Relaxed structures: amorphous Zr89Al11 oxynitride with 12% N

A learned potential made each cell by melting and quenching, and DFT then relaxed it at 0 K.

A cell of the glass, with its volume free (Al4N8O58Zr32), relaxed in r2SCAN+rVV10:
102
Lattice="10.6965 0 0 0 10.6965 0 0 0 10.6965" pbc="T T T"
Zr 3.292 6.297 0.146
O 8 7.368 0.302
O 0.741 3.924 0.541
O 6.065 3.593 0.601
O 0.923 1.262 0.656
O 3.566 4.335 0.724
O 8.538 4.845 0.99
N 5.271 6.506 1.039
O 9.277 2.194 1.148
O 8.719 9.923 1.096
O 0.59 9.403 1.208
Zr 2.675 9.948 1.299
Zr 2.363 2.714 1.425
O 10.201 7.011 1.43
Zr 6.641 10.344 1.369
N 2.874 7.825 1.618
Zr 10.157 0.413 1.912
O 4.665 9.793 1.856
Zr 10.224 4.588 2.131
Zr 5.36 4.671 2.248
O 3.001 1 2.417
O 1.412 5.588 2.368
Zr 8.331 7.369 2.403
Zr 4.807 7.841 2.605
O 6.811 8.703 2.59
O 6.301 1.188 2.67
Zr 1.074 7.651 2.697
O 1.007 3.22 3.044
O 3.717 3.353 2.958
O 6.829 6.07 3.2
O 6.508 3.503 3.519
O 9.584 8.735 3.496
O 2.003 9.304 3.52
O 0.509 0.663 3.605
O 4.092 5.835 3.623
O 9.147 3.528 3.671
Zr 4.519 1.462 3.768
O 9.428 6.03 3.766
O 8.775 0.896 3.994
Zr 2.294 4.698 3.989
Al 7.303 1.902 4.097
Zr 7.745 4.853 4.605
O 1.542 6.762 4.556
O 4.795 8.102 4.616
Zr 10.505 2.318 4.674
O 3.881 10.644 5.01
Zr 8.822 9.731 5.11
Zr 1.829 10.504 5.067
O 6.225 0.753 5.158
O 4.517 2.755 5.289
O 1.872 1.876 5.416
O 0.692 4.313 5.351
O 7.128 8.691 5.479
O 7.475 2.908 5.729
Zr 4.256 6.405 5.715
Zr 10.607 6.355 5.729
O 3.022 4.804 6.018
O 10.658 10.242 5.995
Zr 5.294 9.451 6.058
N 6.153 5.791 6.224
O 9.428 7.94 6.244
N 8.905 5.261 6.436
Zr 5.635 2.129 6.705
N 10.243 2.362 6.739
Zr 1.806 3.28 6.906
O 3.862 8.009 6.899
O 8.234 0.094 7.017
Zr 7.685 7.165 7.014
O 2.423 10.131 7.226
O 1.153 6.794 7.339
Zr 8.671 3.432 7.39
O 5.199 0.333 7.749
O 3.718 2.601 7.842
Zr 10.157 0.113 7.906
O 6.364 8.611 7.89
Al 6.008 5.067 7.986
N 6.497 3.248 8.364
Zr 2.406 8.344 8.412
O 1.23 1.511 8.493
Zr 3.135 0.724 8.642
O 0.993 4.226 8.58
Al 0.665 5.941 8.803
N 7.248 6.127 8.818
Zr 7.081 10.422 8.805
O 0.517 9.283 8.94
N 4.498 5.305 9.035
O 8.805 9.464 9.098
O 9.17 1.524 9.193
O 9.865 6.631 9.348
O 9.097 4.028 9.427
O 3.997 7.793 9.567
Zr 4.652 3.448 9.727
Zr 0.122 2.632 9.847
O 1.606 6.934 9.884
Zr 5.976 7.386 9.914
O 2.888 9.959 9.96
Al 8.532 5.782 10.12
O 6.211 9.355 10.342
O 6.797 1.06 10.421
O 3.327 1.95 10.4
Zr 9.988 8.46 10.443
Zr 7.811 2.821 10.621

A cell of the glass, with its volume free (Al4N8O58Zr32), relaxed in r2SCAN+rVV10:
102
Lattice="10.9316 0 0 0 10.9316 0 0 0 10.9316" pbc="T T T"
N 6.233 3.851 0.048
Zr 2.34 5.725 0.044
O 6.523 10.618 0.129
O 10.755 10.375 0.151
Zr 9.754 1.199 0.353
O 0.151 6.366 0.419
Zr 1.915 10.213 0.612
Zr 4.416 8.227 0.799
Zr 6.414 1.773 0.883
O 4.139 6.192 1.111
N 8.767 8.148 1.346
Zr 2.171 2.608 1.369
O 10.912 2.328 1.536
O 8.212 0.949 1.73
O 1.875 4.681 1.727
O 4.089 2.466 1.895
Zr 5.673 4.715 1.879
O 5.939 8.554 2.045
Zr 10.606 7.393 2.105
O 0.93 8.911 2.132
O 1.669 0.525 2.34
O 3.476 9.438 2.387
N 6.535 3.009 2.746
O 5.682 0.612 2.969
Zr 7.638 7.811 3.021
N 6.898 5.767 3.178
Al 4.944 2.234 3.407
O 4.356 4.66 3.514
Zr 0.035 1.862 3.624
O 9.125 2.682 3.571
O 1.817 2.968 3.61
Zr 7.797 0.94 3.727
Zr 2.297 5.134 3.694
O 0.684 6.332 3.736
O 9.371 7.265 3.824
Zr 5.175 9.694 3.754
Zr 1.868 9.861 3.752
O 7.544 9.741 3.942
O 9.77 0.235 4.118
Zr 7.864 4.107 4.267
O 3.359 6.876 4.365
Zr 5.256 6.076 4.748
O 6.043 7.946 4.677
O 1.31 0.534 4.97
O 4.221 2.256 5.035
O 0.606 8.856 4.995
O 3.39 9.367 5.109
O 7.133 2.232 5.223
O 9.405 4.906 5.341
Zr 10.548 6.953 5.546
O 0.033 2.622 5.573
O 2.232 4.525 5.617
N 5.682 10.55 5.568
O 6.346 4.628 5.698
Zr 2.138 2.426 5.849
Zr 10.368 10.332 5.903
Al 3.205 7.715 6.007
O 9.324 8.536 6.142
Zr 7.24 9.27 6.104
Zr 5.64 2.922 6.433
O 8.423 -0.001 6.628
O 4.299 6.279 6.626
O 1.7 7.075 6.72
Zr 4.272 10.431 7.001
Zr 10.19 3.833 7.076
O 2.866 1.017 7.291
O 6.732 7.764 7.257
O 10.423 5.891 7.351
O 3.99 3.613 7.517
Zr 2.459 5.109 7.589
O 0.085 0.03 7.686
O 8.58 2.762 7.662
N 3.734 8.549 7.718
N 1.282 3.297 7.752
O 6.243 2.505 8.326
N 5.917 10.706 8.287
Zr 7.727 0.812 8.368
Zr 5.42 6.923 8.392
O 6.282 5.083 8.594
Zr 1.401 1.435 8.817
Zr 2.008 8.179 8.783
O 10.849 8.339 8.779
O 1.391 6.099 9.138
Al 10.603 10.03 9.244
Zr 7.704 3.841 9.317
O 9.554 4.524 9.331
O 3.804 5.686 9.262
Zr 10.154 6.461 9.406
O 1.599 10.112 9.388
O 10.502 1.704 9.514
Zr 4.685 3.586 9.549
O 8.792 10.266 9.47
O 8.375 7.29 9.596
Al 5.168 10.863 9.972
O 5.771 7.959 10.209
O 4.86 1.634 10.333
O 7.975 1.946 10.283
O 2.828 3.699 10.524
Zr 7.701 8.832 10.671
O 3.863 9.988 10.727
O 2.039 1.235 10.771
O 2.455 7.896 10.826

A cell of the glass, with its volume free (Al4N8O58Zr32), relaxed in r2SCAN+rVV10:
102
Lattice="10.7228 0 0 0 10.7228 0 0 0 10.7228" pbc="T T T"
O 4.508 10.447 0.023
O 6.67 3.983 0.135
Zr 0.354 9.406 0.059
N 3.696 2.825 0.327
Zr 10.255 5.118 0.342
O 0.768 3.06 0.35
Zr 8.164 7.65 0.404
O 6.924 9.593 0.498
O 3.962 7.929 0.686
Zr 3.12 0.988 0.818
Zr 8.04 2.489 0.786
O 1.632 5.544 0.836
Zr 5.045 3.843 1.442
O 9.429 9.146 1.412
O 6.549 7.191 1.473
N 9.584 6.596 1.587
Zr 5.332 9.287 1.65
N 9.323 3.859 1.688
O 9.462 1.218 1.763
O 1.176 8.257 1.778
Zr 2.739 6.83 1.912
O 6.555 2.3 2.15
O 4.211 0.096 2.454
O 1.955 1.443 2.494
O 4.273 5.433 2.525
Zr 0.23 2.598 2.567
Al 10.402 7.818 2.756
Zr 8.888 10.414 3.048
O 4.49 8.08 3.173
O 4.289 2.883 3.309
Zr 8.827 5.219 3.256
O 6.84 9.628 3.33
Zr 6.086 6.693 3.507
O 8.104 7.16 3.594
O 1.613 3.921 3.731
N 6.754 4.673 3.759
O 2.334 6.605 3.883
Zr 3.244 1.009 4.034
O 9.927 3.595 4.138
O 10.472 6.404 4.096
N 10.075 9.126 4.122
O 10.572 1.073 4.195
Zr 6.283 2.572 4.197
Zr 3.516 4.575 4.338
O 7.875 1.039 4.391
O 2.37 9.869 4.495
Zr 3.394 8.075 4.91
O 5.142 1.033 5
O 4.627 6.177 5.04
Zr 6.467 10.231 5.25
Zr 0.515 4.881 5.357
O 6.8 7.021 5.53
Zr 9.014 7.44 5.511
Zr 9.408 2.149 5.59
O 8.716 5.337 5.602
Zr 0.553 10.281 5.558
O 4.939 3.63 5.723
O 2.525 1.652 5.807
O 7.474 2.855 6.03
O 2.449 4.757 6.147
Zr 6.596 4.996 6.084
N 4.933 9.101 6.088
O 7.905 9.178 6.202
O 2.724 7.285 6.641
O 10.407 8.788 6.723
O 10.285 3.649 6.772
O 0.112 6.34 6.844
N 9.977 0.732 6.96
O 2.011 9.653 7.159
Al 3.452 5.78 7.341
Zr 3.644 2.345 7.354
Zr 6.31 7.847 7.384
Al 3.77 9.74 7.426
O 8.346 7.028 7.503
O 7.103 0.357 7.614
N 5.374 6.039 7.657
Zr 1.169 7.855 7.93
O 7.485 4.424 8.006
Zr 9.4 5.308 8.015
Zr 9.053 9.745 7.983
O 4.271 0.551 8.07
Zr 7.547 2.277 8.197
O 5.61 2.735 8.311
O 3.656 4.218 8.313
O 1.965 2.429 8.622
O 4.611 8.675 8.667
O 2.694 6.433 8.916
O 7.325 8.839 8.954
Zr 5.59 4.596 9.17
O 0.408 4.966 9.177
O 10.178 8.307 9.304
Zr 0.239 1.817 9.438
O 9.145 2.864 9.511
Zr 6.07 10.452 9.465
O 9.833 0.074 9.63
Al 3.497 7.805 9.747
O 1.962 8.688 9.704
O 8.698 5.968 9.942
O 7.098 1.341 10.035
Zr 2.413 4.288 10.018
O 4.315 5.255 10.632
O 1.37 0.449 10.656

A cell of the glass, with its volume free (Al4N8O58Zr32), relaxed in r2SCAN+rVV10:
102
Lattice="10.8217 0 0 0 10.8217 0 0 0 10.8217" pbc="T T T"
O 6.217 10.656 0.099
O 3.732 8.272 0.243
N 3.39 1.092 0.316
N 8.845 3.116 0.626
O 5.383 5.619 0.575
O 10.641 7.324 0.593
Zr 7.132 1.994 0.815
O 8.348 5.938 0.928
O 0.374 4.561 1.062
Al 2.136 4.602 1.105
O 2.427 6.318 1.114
Zr 1.574 0.396 1.389
O 5.932 8.017 1.424
Zr 4.257 2.279 1.839
N 8.72 8.956 1.819
Zr 6.699 9.822 2
O 8.059 0.682 2.1
Zr 6.736 5.265 2.071
Zr 10.125 3.239 2.16
Zr 3.926 7.189 2.168
O 6.316 3.325 2.275
Zr 9.475 7.082 2.308
O 2.973 3.776 2.382
O 0.628 9.556 2.383
O 5.386 0.571 2.473
N 0.145 1.422 2.793
N 2.916 1.092 2.935
O 3.283 8.882 3.034
Zr 9.699 10.531 3.08
O 5.274 6.081 3.27
O 9.322 4.613 3.354
O 7.789 6.632 3.567
O 2.578 6.552 3.721
O 10.603 6.976 3.944
O 5.999 9.212 4.009
Zr 4.046 10.528 3.999
Zr 1.357 8.469 4.135
Zr 1.625 1.796 4.398
O 10.462 9.558 4.746
O 2.07 10.466 4.839
O 8.335 10.784 4.776
Zr 6.2 7.156 4.855
O 1.396 3.727 5.094
O 5.232 0.843 5.245
Zr 2.945 5.175 5.165
Zr 9.227 5.677 5.178
O 4.342 3.739 5.352
O 10.792 1.527 5.569
O 4.487 6.581 5.757
Zr 6.699 10.384 5.802
O 8.892 3.719 5.962
O 1.684 7.852 6.027
O 7.404 6.054 6.12
O 2.855 1.585 6.209
O 3.851 9.538 6.293
Zr 9.855 10.688 6.362
O 10.736 5.363 6.514
O 6.356 8.399 6.488
O 9.473 7.521 6.565
Zr 4.755 2.356 6.686
Al 2.498 10.708 6.668
Zr 0.011 3.291 6.768
O 6.998 1.297 6.964
O 2.41 5.728 7.093
O 0.79 10.179 7.174
Zr 3.758 7.754 7.255
O 8.179 9.862 7.396
Zr 0.471 7.099 7.48
Zr 7.922 3.026 7.603
O 9.684 1.559 7.746
Zr 7.776 7.403 7.736
O 6.08 3.711 7.778
O 1.247 3.409 8.313
O 3.721 3.379 8.285
O 5.219 0.469 8.522
O 2.189 8.216 8.543
N 2.625 0.238 8.59
Al 2.405 4.862 8.695
N 9.421 3.875 8.813
O 4.864 8.64 8.77
O 6.494 6.124 8.926
Al 1.258 9.837 8.872
Zr 7.105 10.812 8.967
O 3.866 6.088 9.132
O 10.734 8.675 9.062
O 9.166 6.801 9.17
O 0.967 5.941 9.326
O 7.568 1.877 9.533
Zr 5.123 4.428 9.479
Zr 2.38 2.087 9.554
O 7.353 8.599 9.605
Zr 9.764 1.906 9.825
Zr 4.044 10.324 9.927
O 9.112 10.694 10.093
Zr 5.579 7.428 10.224
Zr 9.796 5.213 10.263
O 2.813 4.077 10.402
Zr 9.244 8.692 10.446
Zr 1.737 7.594 10.512
O 1.637 9.687 10.668
N 0.718 1.695 10.761
O 5.409 2.884 10.798

A cell of the glass, with its volume free (Al4N8O58Zr32), relaxed in r2SCAN+rVV10:
102
Lattice="10.8711 0 0 0 10.8711 0 0 0 10.8711" pbc="T T T"
O 6.774 5.588 0.139
O 1.213 6.291 0.132
Zr 2.829 8.147 0.056
O 7.013 8.533 0.102
Al 8.792 8.503 0.05
O 9.542 4.735 0.171
O 7.723 2.707 0.566
Zr 9.948 2.691 0.601
N 4.186 9.727 0.558
Zr 6.213 1.298 0.736
O 4.833 4.118 0.748
O 4.142 1.592 0.875
O 1.54 9.494 1.01
N 4.159 6.95 1.096
O 9.299 7.216 1.227
N 0.541 0.985 1.278
O 9.427 9.579 1.467
Zr 2.761 0.288 1.639
Zr 10.772 5.812 1.585
Zr 5.778 9.059 1.637
Zr 6.773 4.336 1.765
Al 4.127 3.014 1.986
N 6.613 10.849 2.205
O 0.217 3.857 2.333
O 9.095 1.74 2.578
Zr 10.258 0.089 2.72
N 5.858 2.67 2.842
O 8.546 4.54 2.836
O 1.702 6.104 2.817
Al 9.425 8.18 2.791
O 2.64 2.265 2.86
Zr 4.08 6.556 3.02
O 3.773 4.469 3.127
N 6.086 5.595 3.35
O 5.181 8.325 3.409
O 10.139 6.612 3.502
O 3.169 10.651 3.542
Zr 1.846 4.23 3.736
O 7.928 8.047 3.715
O 10.708 9.064 3.769
Zr 9.7 3.224 3.933
Zr 6.995 1.029 3.989
O 0.489 0.724 4.295
Zr 7.963 6.033 4.3
O 2.912 7.787 4.39
Zr 5.218 3.854 4.63
Zr 0.913 7.46 4.706
O 8.668 10.543 4.688
Zr 2.404 1.297 4.871
O 0.579 3.203 4.983
Zr 4.234 9.182 4.974
O 8.406 2.22 5.079
O 6.027 10.431 5.114
O 3.271 3.076 5.314
O 1.621 5.539 5.324
O 9.31 4.673 5.367
O 5.86 2.086 5.536
O 6.823 4.625 5.676
Zr 7.523 9.036 5.784
Zr 10.52 10.522 5.905
O 3.595 0.007 6.067
O 4.398 5.236 6.099
O 7.663 7.035 6.084
O 10.52 6.875 6.225
O 5.276 8.05 6.273
N 1.134 9.083 6.469
Zr 0.143 4.874 6.582
O 1.346 0.96 6.737
Zr 7.98 3.307 6.793
O 9.287 9.145 6.939
Zr 6.034 6.174 7.046
Zr 5.433 0.733 7.125
O 9.822 0.804 7.425
O 9.852 3.404 7.585
O 1.56 3.653 7.597
Zr 3.608 3.936 7.561
N 6.827 9.927 7.666
Zr 2.316 10.29 7.811
O 7.171 1.802 7.883
O 4.213 2.113 7.907
O 7.861 5.009 7.962
Zr 10.703 7.928 7.967
Zr 0.383 2.15 8.37
O 5.317 4.738 8.437
O 0.414 5.921 8.409
O 4.25 10.235 8.407
Zr 8.26 0.171 8.628
O 6.416 7.074 8.88
O 1.277 8.915 9.235
Zr 5.694 9.03 9.25
O 1.528 0.628 9.312
O 3.021 4.918 9.393
O 4 7.636 9.369
O 9.258 7.398 9.475
Al 1.296 5.037 9.696
Zr 8.267 5.728 9.716
O 9.432 9.737 9.764
O 9.825 1.4 9.933
O 6.682 0.128 10.048
O 0.633 3.408 10.106
Zr 4.809 5.718 10.202
Zr 0.276 10.505 10.55

A cell of the glass, with its volume free (Al4N8O58Zr32), relaxed in r2SCAN+rVV10:
102
Lattice="10.8081 0 0 0 10.8081 0 0 0 10.8081" pbc="T T T"
O 0.643 1.717 0.001
Zr 6.961 2.154 0.024
O 5.103 9.249 0.149
O 4.869 1.189 0.173
O 8.092 4.102 0.246
O 6.438 6.131 0.205
O 2.082 9.788 0.229
Zr 1.951 3.402 0.418
Zr 2.535 7.802 0.359
Zr 4.625 5.283 0.678
O 7.545 8.418 0.777
O 7.285 0.232 0.937
N 9.135 2.064 1.072
O 9.354 6.169 1.211
O 1.01 6.911 1.327
O 3.735 3.648 1.47
O 2.236 1.654 1.747
Zr 9.613 4.039 1.827
N 9.849 10.22 1.82
O 3.508 6.569 1.867
Zr 6.057 9.526 1.936
Zr 0.221 0.999 1.964
Zr 4.168 1.707 2.035
Zr 10.129 8.139 2.028
O 6.383 2.499 2.11
Zr 7.438 6.458 2.107
O 0.798 4.247 2.416
O 5.73 5.158 2.471
Zr 8.047 1.204 2.847
O 4.651 10.699 2.921
O 8.102 4.593 3.087
N 6.043 7.807 3.057
Zr 1.525 6.033 3.323
O 9.918 2.058 3.443
N 8.707 7.632 3.439
Al 6.513 3.773 3.545
N 0.569 8.039 3.618
O 7.241 10.264 3.573
O 1.204 0.416 3.866
Zr 4.589 6.461 3.861
O 4.196 2.27 4.045
O 3.059 5.056 4.213
O 3.001 7.673 4.185
Zr 1.948 9.384 4.527
N 7.098 2.123 4.581
Zr 7.228 8.521 4.779
Zr 5.215 0.719 5.034
N 5.569 4.735 4.953
O 0.265 5.646 4.96
Zr 0.425 1.978 5.082
Zr 10.03 7.423 5.175
Zr 3.802 3.583 5.572
O 3.656 9.966 5.631
O 8.011 6.707 5.718
O 5.426 7.546 5.693
O 1.736 3.262 5.781
O 8.926 9.104 5.931
O 9.702 3.199 5.95
O 0.729 8.849 6.034
O 6.197 9.954 6.171
Zr 6.448 5.809 6.412
O 0.12 0.678 6.463
Zr 7.897 2.473 6.451
N 4.813 1.859 6.615
Al 4.626 8.884 6.723
Zr 0.183 4.598 7.027
O 8.176 0.601 7.131
O 7.241 4.189 7.292
O 10.442 6.773 7.329
O 1.918 5.603 7.418
Zr 9.889 10.172 7.394
O 3.409 7.74 7.45
O 4.192 4.176 7.586
Zr 1.375 7.755 7.636
Al 6.835 10.408 7.84
O 0.453 2.934 8.187
O 5.851 6.254 8.374
O 5.431 9.217 8.385
O 0.866 9.593 8.444
Zr 3.604 5.871 8.509
Zr 4.456 2.308 8.644
O 9.574 4.743 8.712
O 3.495 0.185 8.793
O 7.889 9.4 8.924
O 6.123 0.817 8.988
O 8.009 2.579 9.046
O 9.945 0.41 9.33
Zr 7.436 4.83 9.295
O 8.257 6.733 9.414
Zr 1.648 0.317 9.585
O 2.684 2.352 9.606
Zr 9.944 2.756 9.644
O 1.448 7.089 9.587
Zr 6.454 7.851 9.775
Al 4.871 10.535 9.78
O 5.646 3.651 9.95
Zr 10.195 6.367 10.095
O 2.963 4.9 10.208
O 4.209 7.046 10.16
O 10.063 8.375 10.614
Zr 8.919 10.042 10.703
O 0.081 4.334 10.796
